Relaxed structures from a DFT study of Al on Si's site in SiC (P63mc)

They can include metastable forms and reference structures, such as a clean host or a free molecule. Learned potentials proposed many of the starting structures, and made any amorphous part.

A periodic cell (AlC48Si47, charge -1), relaxed in r2SCAN:
96
Lattice="0 0 10.0772 9.2335 5.3309 0 0 10.6619 0" pbc="T T T"
Si 3.079 5.331 -0.001
C 1.538 2.665 1.886
C 4.616 2.665 1.886
C -0.001 5.331 1.886
C 3.077 5.331 1.889
C 6.155 5.33 1.886
C 1.539 7.997 1.886
C 4.617 7.997 1.886
C 7.695 7.997 1.886
C 3.076 10.661 1.886
C 6.155 10.662 1.889
C 7.693 13.328 1.886
C 9.232 5.331 1.973
Si 3.074 1.775 2.515
Si 1.537 4.439 2.515
Si 4.617 4.443 2.515
Si 7.702 4.448 2.526
Si 3.075 7.109 2.514
Si 6.157 7.106 2.514
Si 9.232 7.096 2.526
Si 1.527 9.778 2.526
Si 4.613 9.774 2.515
Si 7.693 9.771 2.515
Si 6.156 12.44 2.515
Si 9.232 12.442 2.515
C -0.001 1.787 4.426
C 3.076 1.776 4.413
C 1.539 4.446 4.41
C 4.614 4.441 4.41
C 7.685 4.437 4.426
C -0.001 7.11 4.412
C 3.08 7.107 4.41
C 6.157 7.108 4.412
C 1.546 9.768 4.425
C 4.619 9.772 4.41
C 7.695 9.777 4.41
C 6.152 12.438 4.41
Si -0.001 0 5.043
Si 1.538 2.67 5.04
Si 4.615 2.665 5.037
Si 0.001 5.334 5.037
Si 3.078 5.332 5.036
Si 6.154 5.329 5.04
Si 1.543 7.996 5.04
Si 4.619 7.996 5.037
Si 7.696 8 5.04
Si 3.08 10.659 5.04
Si 6.156 10.662 5.036
Si 7.691 13.327 5.04
C 0 0 6.934
C 1.541 2.671 6.921
C 4.616 2.665 6.926
C 0.001 5.333 6.925
C 3.078 5.331 6.923
C 6.15 5.33 6.921
C 1.543 7.992 6.921
C 4.618 7.996 6.925
C 7.693 8.003 6.921
C 3.084 10.661 6.921
C 6.156 10.662 6.923
C 7.691 13.323 6.921
Si 1.549 0.894 7.566
Si 0.001 3.553 7.558
Si 3.079 3.556 7.562
Si 6.158 3.555 7.558
Si 1.542 6.219 7.562
Si 4.617 6.219 7.562
Si 7.686 6.226 7.566
Si 0.001 8.874 7.566
Si 3.077 8.886 7.558
Si 6.157 8.887 7.561
Si 4.619 11.55 7.562
Si 7.695 11.55 7.562
C 1.617 0.933 9.421
C 7.62 6.265 9.421
C 0.002 8.798 9.421
C 0.001 3.552 9.451
C 3.089 3.567 9.455
C 6.16 3.557 9.451
C 1.547 6.205 9.455
C 4.603 6.223 9.455
C 3.076 8.887 9.452
C 6.147 8.898 9.454
C 7.69 11.537 9.455
C 4.634 11.553 9.455
Al 0.001 0.001 10.068
Si 1.55 2.66 10.066
Si 4.621 2.668 10.072
Si 0 5.327 10.072
Si 6.156 5.344 10.066
Si 1.529 7.99 10.066
Si 4.612 7.999 10.072
Si 7.684 7.991 10.066
Si 3.079 10.675 10.066
Si 6.156 10.662 10.076
Si 7.706 13.321 10.067

A periodic cell (AlC48Si47, charge -1), relaxed in r2SCAN:
96
Lattice="0 0 10.0772 9.2335 5.3309 0 0 10.6619 0" pbc="T T T"
Si 1.55 2.67 0.01
Si 4.618 2.67 0.001
Si 0 5.324 0.003
Si 3.082 5.33 0.002
Si 6.16 5.334 0.003
Si 1.537 7.993 0.002
Si 4.615 8 0.002
Si 7.684 8.002 0.011
Si 0 10.649 0.01
Si 3.072 10.665 0.003
Si 6.152 10.661 0.002
Si 7.698 13.323 0.002
C 1.609 2.706 1.861
C 3.086 5.342 1.888
C 6.157 5.331 1.889
C 1.543 7.981 1.889
C 4.6 7.999 1.889
C 7.621 8.037 1.861
C 3.074 10.663 1.889
C 6.144 10.674 1.889
C 9.232 10.658 1.889
C 4.631 13.329 1.888
C 7.689 13.314 1.889
C 9.232 15.91 1.86
Si 3.076 1.79 2.509
Si 1.548 4.435 2.51
Si 4.618 4.443 2.515
Si 3.075 7.106 2.517
Si 6.153 7.12 2.51
Al 9.231 7.107 2.522
Si 1.524 9.766 2.509
Si 4.61 9.775 2.514
Si 7.68 9.766 2.51
Si 6.154 12.438 2.517
Si 9.232 12.432 2.514
Si 7.705 15.097 2.511
C 3.076 1.779 4.413
C 1.54 4.441 4.412
C 4.617 4.442 4.412
C 3.076 7.107 4.412
C 6.155 7.11 4.413
C 1.536 9.772 4.411
C 4.615 9.773 4.411
C 7.691 9.771 4.412
C 6.155 12.438 4.412
C 9.232 12.437 4.412
C 7.697 15.102 4.413
C 0 1.778 4.503
Si 0 0.013 5.045
Si 1.529 2.66 5.047
Si 4.616 2.664 5.033
Si 0 5.326 5.031
Si 3.076 5.329 5.034
Si 6.16 5.333 5.031
Si 1.539 7.998 5.033
Si 4.617 7.995 5.033
Si 7.705 7.99 5.046
Si 3.074 10.664 5.031
Si 6.156 10.66 5.033
Si 7.694 13.329 5.034
C 1.548 2.67 6.939
C 0.001 5.328 6.923
C 3.079 5.331 6.922
C 6.156 5.331 6.923
C 1.54 7.994 6.922
C 4.614 7.996 6.922
C 7.684 8.001 6.939
C 0 10.651 6.938
C 3.077 10.663 6.923
C 6.155 10.663 6.922
C 4.62 13.327 6.922
C 7.696 13.324 6.923
Si 1.538 0.889 7.562
Si 0 3.55 7.562
Si 3.084 3.556 7.559
Si 1.54 6.218 7.555
Si 4.618 6.22 7.556
Si 7.697 6.22 7.562
Si 0.002 8.879 7.559
Si 3.077 8.886 7.555
Si 6.15 8.888 7.559
Si 7.696 11.548 7.556
Si 4.617 11.551 7.556
Si 6.16 14.215 7.556
C 3.089 3.561 9.442
C 0.002 8.872 9.442
C 6.146 8.892 9.442
C 1.538 0.889 9.453
C 0.002 3.552 9.454
C 1.541 6.216 9.451
C 4.62 6.223 9.451
C 7.697 6.22 9.454
C 3.076 8.886 9.45
C 7.695 11.547 9.451
C 4.616 11.553 9.451
C 6.161 14.217 9.451

A periodic cell (AlC92Si91, charge -1), relaxed in r2SCAN:
184
Lattice="1.5389 7.9964 10.0772 10.7724 7.9964 0 -9.2335 10.6619 0" pbc="T T T"
Si -1.55 2.672 0.014
Si 1.549 2.672 0.014
Si -3.082 5.331 0.002
Si -0.001 5.326 0.006
Si 3.082 5.33 0.002
Si 6.159 5.333 0.003
Si -4.621 7.997 0.002
Si -1.541 7.993 0.005
Si 1.538 7.992 0.005
Si 4.619 7.998 0.002
Si 7.7 7.999 0.005
Si -6.161 10.665 0.005
Si -3.081 10.661 0.004
Si -0.003 10.658 0.005
Si 3.075 10.66 0.004
Si 6.153 10.664 0.003
Si -4.615 13.33 0.005
Si -1.539 13.326 0.005
Si 1.538 13.324 0.003
Si 4.614 13.326 0.003
Si 0.002 15.99 0.003
Si 3.075 15.991 0.004
Si 1.539 18.647 0.014
C 1.611 2.708 1.863
C 0 5.329 1.891
C 3.088 5.346 1.89
C -4.621 7.999 1.89
C -1.541 7.995 1.892
C 1.54 7.994 1.893
C 4.619 8.002 1.89
C 7.697 7.997 1.89
C -6.159 10.664 1.891
C -3.08 10.659 1.893
C -0.003 10.659 1.894
C 3.071 10.659 1.893
C 6.138 10.662 1.89
C 9.161 10.704 1.863
C -4.599 13.327 1.892
C -1.536 13.321 1.894
C 1.539 13.322 1.892
C 4.616 13.322 1.891
C 7.684 13.343 1.89
C -3.073 15.995 1.89
C -0.007 15.977 1.891
C 3.085 15.978 1.891
C 1.539 18.575 1.863
Si -1.552 4.435 2.511
Si 1.551 4.434 2.512
Si -3.084 7.111 2.52
Si -0.001 7.1 2.52
Si 3.084 7.11 2.52
Si 6.162 7.113 2.52
Si -4.626 9.776 2.519
Si -1.543 9.77 2.522
Si 1.535 9.77 2.523
Si 4.614 9.776 2.521
Si 7.696 9.787 2.512
Al 10.772 9.774 2.525
Si -3.075 12.438 2.52
Si 0.001 12.436 2.523
Si 3.077 12.436 2.523
Si 6.155 12.437 2.519
Si -6.157 12.454 2.512
Si -4.613 15.106 2.518
Si -1.538 15.099 2.52
Si 1.539 15.102 2.52
Si 4.616 15.099 2.519
Si 0.013 17.763 2.513
Si 3.064 17.764 2.513
C 1.539 4.44 4.414
C -0.001 7.107 4.415
C 3.077 7.107 4.415
C -4.618 9.772 4.414
C -1.54 9.773 4.416
C 1.537 9.773 4.417
C 4.614 9.773 4.416
C 7.694 9.774 4.414
C -6.157 12.44 4.415
C -3.078 12.438 4.416
C -0.001 12.438 4.418
C 3.077 12.437 4.418
C 6.155 12.438 4.416
C 9.231 12.436 4.414
C -4.617 15.103 4.414
C -1.54 15.104 4.416
C 1.538 15.103 4.418
C 4.616 15.103 4.415
C 7.693 15.104 4.415
C -3.08 17.77 4.416
C 0 17.769 4.416
C 3.075 17.769 4.417
C 1.538 20.434 4.506
Si -0.002 5.324 5.032
Si -1.539 7.994 5.039
Si 1.538 7.994 5.042
Si 4.615 7.996 5.04
Si -3.082 10.661 5.038
Si -0.001 10.661 5.044
Si 3.077 10.66 5.043
Si 6.161 10.659 5.037
Si 9.244 10.654 5.049
Si -4.623 13.325 5.037
Si -1.541 13.329 5.039
Si 1.538 13.328 5.042
Si 4.618 13.328 5.038
Si 7.698 13.323 5.038
Si -6.16 15.988 5.037
Si -3.08 15.993 5.037
Si -0.001 15.998 5.038
Si 3.076 15.998 5.038
Si 6.155 15.993 5.038
Si -1.536 18.66 5.033
Si 1.537 18.671 5.049
Si 4.611 18.66 5.033
Si 3.065 21.316 5.048
C 1.538 7.995 6.928
C -3.08 10.661 6.924
C -0.002 10.663 6.93
C 3.078 10.662 6.93
C 6.157 10.662 6.926
C -4.617 13.327 6.929
C -1.54 13.328 6.926
C 1.539 13.327 6.93
C 4.618 13.328 6.925
C 7.694 13.327 6.929
C 10.771 13.325 6.923
C -6.155 15.991 6.926
C -3.08 15.993 6.928
C 0 15.992 6.931
C 3.077 15.991 6.93
C 6.155 15.994 6.928
C 9.234 15.993 6.927
C 1.537 18.647 6.946
C -4.617 18.659 6.928
C -1.54 18.658 6.927
C 4.615 18.657 6.927
C -0.009 21.327 6.944
C 3.085 21.327 6.944
Si 0 8.885 7.567
Si 3.077 8.885 7.567
Si 1.539 11.55 7.567
Si -1.544 11.552 7.558
Si 4.621 11.551 7.558
Si 7.694 11.55 7.566
Si -3.08 14.215 7.558
Si -0.002 14.215 7.56
Si 3.08 14.215 7.56
Si 6.157 14.216 7.558
Si 9.235 14.215 7.558
Si -7.696 16.876 7.557
Si -4.62 16.882 7.559
Si -1.54 16.881 7.559
Si 1.538 16.879 7.567
Si 4.616 16.881 7.559
Si 7.695 16.881 7.56
Si -3.078 19.547 7.56
Si -0.001 19.546 7.563
Si 3.075 19.546 7.563
Si 6.153 19.546 7.559
Si 1.538 22.21 7.562
Si 4.616 22.212 7.564
C -1.549 11.556 9.441
C 4.626 11.555 9.441
C 3.078 24.867 9.441
C 3.077 8.886 9.456
C 1.538 11.55 9.456
C -3.082 14.217 9.453
C -0.001 14.215 9.454
C 3.079 14.214 9.454
C 6.159 14.219 9.452
C 9.236 14.216 9.453
C -4.619 16.882 9.453
C -1.54 16.88 9.455
C 1.538 16.875 9.461
C 4.615 16.88 9.455
C 7.695 16.882 9.453
C 10.773 16.883 9.456
C -3.078 19.547 9.455
C -0.002 19.544 9.46
C 3.076 19.542 9.459
C 6.15 19.546 9.454
C -1.538 22.215 9.459
C 1.538 22.209 9.457
C 4.617 22.21 9.458

A periodic cell (AlC48Si47, charge -1), relaxed in HSE06:
96
Lattice="0 0 10.0772 9.2335 5.3309 0 0 10.6619 0" pbc="T T T"
Si 1.55 2.67 0.01
Si 4.618 2.67 0.001
Si 0 5.324 0.003
Si 3.082 5.33 0.002
Si 6.16 5.334 0.003
Si 1.537 7.993 0.002
Si 4.615 8 0.002
Si 7.684 8.002 0.011
Si 0 10.649 0.01
Si 3.072 10.665 0.003
Si 6.152 10.661 0.002
Si 7.698 13.323 0.002
C 1.609 2.706 1.861
C 3.086 5.342 1.888
C 6.157 5.331 1.889
C 1.543 7.981 1.889
C 4.6 7.999 1.889
C 7.621 8.037 1.861
C 3.074 10.663 1.889
C 6.144 10.674 1.889
C 9.232 10.658 1.889
C 4.631 13.329 1.888
C 7.689 13.314 1.889
C 9.232 15.91 1.86
Si 3.076 1.79 2.509
Si 1.548 4.435 2.51
Si 4.618 4.443 2.515
Si 3.075 7.106 2.517
Si 6.153 7.12 2.51
Al 9.231 7.107 2.522
Si 1.524 9.766 2.509
Si 4.61 9.775 2.514
Si 7.68 9.766 2.51
Si 6.154 12.438 2.517
Si 9.232 12.432 2.514
Si 7.705 15.097 2.511
C 3.076 1.779 4.413
C 1.54 4.441 4.412
C 4.617 4.442 4.412
C 3.076 7.107 4.412
C 6.155 7.11 4.413
C 1.536 9.772 4.411
C 4.615 9.773 4.411
C 7.691 9.771 4.412
C 6.155 12.438 4.412
C 9.232 12.437 4.412
C 7.697 15.102 4.413
C 0 1.778 4.503
Si 0 0.013 5.045
Si 1.529 2.66 5.047
Si 4.616 2.664 5.033
Si 0 5.326 5.031
Si 3.076 5.329 5.034
Si 6.16 5.333 5.031
Si 1.539 7.998 5.033
Si 4.617 7.995 5.033
Si 7.705 7.99 5.046
Si 3.074 10.664 5.031
Si 6.156 10.66 5.033
Si 7.694 13.329 5.034
C 1.548 2.67 6.939
C 0.001 5.328 6.923
C 3.079 5.331 6.922
C 6.156 5.331 6.923
C 1.54 7.994 6.922
C 4.614 7.996 6.922
C 7.684 8.001 6.939
C 0 10.651 6.938
C 3.077 10.663 6.923
C 6.155 10.663 6.922
C 4.62 13.327 6.922
C 7.696 13.324 6.923
Si 1.538 0.889 7.562
Si 0 3.55 7.562
Si 3.084 3.556 7.559
Si 1.54 6.218 7.555
Si 4.618 6.22 7.556
Si 7.697 6.22 7.562
Si 0.002 8.879 7.559
Si 3.077 8.886 7.555
Si 6.15 8.888 7.559
Si 7.696 11.548 7.556
Si 4.617 11.551 7.556
Si 6.16 14.215 7.556
C 3.089 3.561 9.442
C 0.002 8.872 9.442
C 6.146 8.892 9.442
C 1.538 0.889 9.453
C 0.002 3.552 9.454
C 1.541 6.216 9.451
C 4.62 6.223 9.451
C 7.697 6.22 9.454
C 3.076 8.886 9.45
C 7.695 11.547 9.451
C 4.616 11.553 9.451
C 6.161 14.217 9.451

A periodic cell (AlC48Si47, net moment 1 μB), relaxed in HSE06:
96
Lattice="0 0 10.0772 9.2335 5.3309 0 0 10.6619 0" pbc="T T T"
Si 1.554 2.674 0.007
Si 4.622 2.671 -0.001
Si 0.003 5.328 0.001
Si 3.085 5.334 -0.001
Si 6.162 5.335 0.001
Si 4.616 8.002 -0.001
Si 7.688 8.003 0.002
Si 3.076 10.666 0.001
Si 7.699 13.325 0
C 1.608 2.707 1.858
C 0 5.327 1.888
C 3.084 5.344 1.885
C 6.153 5.332 1.887
C 1.537 7.985 1.885
C 4.599 8.002 1.886
C 7.611 8.038 1.853
C 3.074 10.665 1.887
C 6.145 10.669 1.885
C 4.629 13.328 1.886
C 7.69 13.311 1.886
C 9.225 15.901 1.85
Al 0.01 1.79 2.534
Si 3.08 1.793 2.515
Si 1.555 4.439 2.514
Si 4.621 4.447 2.519
Si 0.001 7.105 2.52
Si 3.08 7.111 2.521
Si 6.153 7.119 2.517
Si 1.539 9.773 2.521
Si 4.615 9.778 2.52
Si 7.692 9.773 2.519
Si 6.159 12.442 2.522
Si 7.697 15.097 2.519
C 3.076 1.78 4.413
C 1.539 4.442 4.411
C 4.616 4.443 4.411
C 7.694 4.441 4.413
C -0.001 7.108 4.412
C 3.077 7.109 4.411
C 6.155 7.111 4.413
C 1.537 9.774 4.413
C 4.614 9.775 4.412
C 7.693 9.773 4.412
C 6.155 12.439 4.412
C 9.232 7.109 4.502
Si 4.612 2.665 5.037
Si -0.001 5.327 5.036
Si 3.074 5.329 5.036
Si 6.155 5.332 5.035
Si 9.229 5.341 5.05
Si 1.536 7.998 5.037
Si 4.615 7.996 5.037
Si 3.073 10.665 5.036
Si 6.154 10.66 5.037
Si 7.692 13.328 5.038
Si 1.526 2.661 5.051
Si 7.7 7.991 5.052
C 1.548 2.672 6.94
C 4.62 2.667 6.923
C 0 5.329 6.924
C 3.08 5.334 6.923
C 6.155 5.332 6.924
C 1.54 7.994 6.923
C 4.613 7.998 6.922
C 7.685 8.003 6.94
C 0 10.653 6.938
C 3.077 10.664 6.925
C 6.153 10.665 6.923
C 7.694 13.324 6.924
Si 1.538 0.891 7.561
Si 0 3.552 7.564
Si 3.083 3.558 7.559
Si 6.157 3.555 7.555
Si 1.538 6.218 7.556
Si 4.617 6.222 7.556
Si 7.694 6.221 7.56
Si 3.075 8.886 7.555
Si 6.148 8.888 7.558
Si 7.694 11.548 7.556
Si 4.614 11.553 7.556
Si 9.232 14.209 7.557
C 3.091 3.563 9.442
C 1.541 6.217 9.45
C 4.621 6.224 9.45
C 0.001 8.872 9.441
C 3.075 8.887 9.449
C 6.144 8.893 9.441
C 6.162 14.218 9.45
C 1.541 0.891 9.452
C 0.002 3.554 9.455
C 7.695 6.221 9.45
C 7.696 11.547 9.45
C 4.616 11.554 9.451
Si 1.54 7.995 10.076
Si 0.003 10.655 10.073
Si 6.155 10.665 10.076

A periodic cell (AlC48Si47, charge -1), relaxed in DD-RSH-CAM:
96
Lattice="0 0 10.0772 9.2335 5.3309 0 0 10.6619 0" pbc="T T T"
Si 1.55 2.67 0.01
Si 4.618 2.67 0.001
Si 0 5.324 0.003
Si 3.082 5.33 0.002
Si 6.16 5.334 0.003
Si 1.537 7.993 0.002
Si 4.615 8 0.002
Si 7.684 8.002 0.011
Si 0 10.649 0.01
Si 3.072 10.665 0.003
Si 6.152 10.661 0.002
Si 7.698 13.323 0.002
C 1.609 2.706 1.861
C 3.086 5.342 1.888
C 6.157 5.331 1.889
C 1.543 7.981 1.889
C 4.6 7.999 1.889
C 7.621 8.037 1.861
C 3.074 10.663 1.889
C 6.144 10.674 1.889
C 9.232 10.658 1.889
C 4.631 13.329 1.888
C 7.689 13.314 1.889
C 9.232 15.91 1.86
Si 3.076 1.79 2.509
Si 1.548 4.435 2.51
Si 4.618 4.443 2.515
Si 3.075 7.106 2.517
Si 6.153 7.12 2.51
Al 9.231 7.107 2.522
Si 1.524 9.766 2.509
Si 4.61 9.775 2.514
Si 7.68 9.766 2.51
Si 6.154 12.438 2.517
Si 9.232 12.432 2.514
Si 7.705 15.097 2.511
C 3.076 1.779 4.413
C 1.54 4.441 4.412
C 4.617 4.442 4.412
C 3.076 7.107 4.412
C 6.155 7.11 4.413
C 1.536 9.772 4.411
C 4.615 9.773 4.411
C 7.691 9.771 4.412
C 6.155 12.438 4.412
C 9.232 12.437 4.412
C 7.697 15.102 4.413
C 0 1.778 4.503
Si 0 0.013 5.045
Si 1.529 2.66 5.047
Si 4.616 2.664 5.033
Si 0 5.326 5.031
Si 3.076 5.329 5.034
Si 6.16 5.333 5.031
Si 1.539 7.998 5.033
Si 4.617 7.995 5.033
Si 7.705 7.99 5.046
Si 3.074 10.664 5.031
Si 6.156 10.66 5.033
Si 7.694 13.329 5.034
C 1.548 2.67 6.939
C 0.001 5.328 6.923
C 3.079 5.331 6.922
C 6.156 5.331 6.923
C 1.54 7.994 6.922
C 4.614 7.996 6.922
C 7.684 8.001 6.939
C 0 10.651 6.938
C 3.077 10.663 6.923
C 6.155 10.663 6.922
C 4.62 13.327 6.922
C 7.696 13.324 6.923
Si 1.538 0.889 7.562
Si 0 3.55 7.562
Si 3.084 3.556 7.559
Si 1.54 6.218 7.555
Si 4.618 6.22 7.556
Si 7.697 6.22 7.562
Si 0.002 8.879 7.559
Si 3.077 8.886 7.555
Si 6.15 8.888 7.559
Si 7.696 11.548 7.556
Si 4.617 11.551 7.556
Si 6.16 14.215 7.556
C 3.089 3.561 9.442
C 0.002 8.872 9.442
C 6.146 8.892 9.442
C 1.538 0.889 9.453
C 0.002 3.552 9.454
C 1.541 6.216 9.451
C 4.62 6.223 9.451
C 7.697 6.22 9.454
C 3.076 8.886 9.45
C 7.695 11.547 9.451
C 4.616 11.553 9.451
C 6.161 14.217 9.451

A periodic cell (AlC48Si47, net moment 1 μB), relaxed in DD-RSH-CAM:
96
Lattice="0 0 10.0772 9.2335 5.3309 0 0 10.6619 0" pbc="T T T"
Si 1.554 2.674 0.007
Si 4.622 2.671 -0.001
Si 0.003 5.328 0.001
Si 3.085 5.334 -0.001
Si 6.162 5.335 0
Si 7.688 8.004 0.001
Si 3.076 10.666 0.001
Si 7.699 13.325 -0.001
C 9.224 15.9 1.85
C 1.607 2.706 1.858
C 0 5.326 1.887
C 3.084 5.344 1.885
C 6.153 5.332 1.887
C 1.537 7.985 1.885
C 4.599 8.002 1.886
C 7.611 8.037 1.853
C 3.074 10.665 1.887
C 6.145 10.668 1.885
C 4.629 13.327 1.886
C 7.69 13.31 1.886
Al 0.01 1.791 2.534
Si 3.08 1.794 2.515
Si 1.555 4.439 2.514
Si 4.621 4.446 2.52
Si 0 7.105 2.52
Si 3.08 7.111 2.521
Si 6.152 7.119 2.517
Si 1.538 9.774 2.522
Si 4.614 9.777 2.52
Si 7.692 9.773 2.519
Si 6.159 12.442 2.522
Si 7.697 15.097 2.519
C 3.076 1.78 4.413
C 1.539 4.442 4.411
C 4.616 4.443 4.411
C 7.694 4.442 4.414
C -0.001 7.108 4.412
C 3.077 7.109 4.411
C 6.155 7.111 4.413
C 1.537 9.775 4.414
C 4.614 9.775 4.412
C 7.693 9.773 4.413
C 6.155 12.439 4.412
C 9.232 7.108 4.501
Si 4.612 2.665 5.037
Si -0.001 5.327 5.036
Si 3.074 5.329 5.036
Si 6.155 5.332 5.035
Si 1.536 7.998 5.037
Si 4.616 7.997 5.037
Si 3.073 10.665 5.036
Si 6.154 10.66 5.037
Si 7.693 13.328 5.038
Si 1.527 2.661 5.052
Si 9.229 5.341 5.05
Si 7.7 7.991 5.052
C 1.548 2.672 6.94
C 4.62 2.667 6.923
C 0 5.329 6.924
C 3.08 5.334 6.922
C 6.155 5.332 6.924
C 1.539 7.994 6.923
C 4.613 7.999 6.923
C 7.685 8.003 6.94
C 0 10.652 6.938
C 3.077 10.664 6.925
C 6.154 10.665 6.923
C 7.694 13.324 6.924
Si 1.538 0.891 7.561
Si 0 3.552 7.564
Si 3.083 3.558 7.559
Si 6.157 3.555 7.555
Si 1.538 6.218 7.555
Si 4.617 6.222 7.555
Si 7.694 6.221 7.56
Si 3.075 8.886 7.555
Si 6.148 8.888 7.558
Si 7.695 11.548 7.556
Si 4.615 11.553 7.556
Si 9.232 14.209 7.557
C 3.091 3.563 9.442
C 1.542 6.217 9.45
C 0.001 8.871 9.441
C 3.075 8.887 9.449
C 6.144 8.893 9.441
C 6.162 14.218 9.45
C 1.541 0.891 9.453
C 0.002 3.554 9.455
C 4.621 6.224 9.45
C 7.695 6.221 9.45
C 7.696 11.547 9.45
C 4.616 11.554 9.451
Si 1.54 7.995 10.075
Si 4.615 8.002 10.076
Si 0.003 10.655 10.072
Si 6.155 10.665 10.075
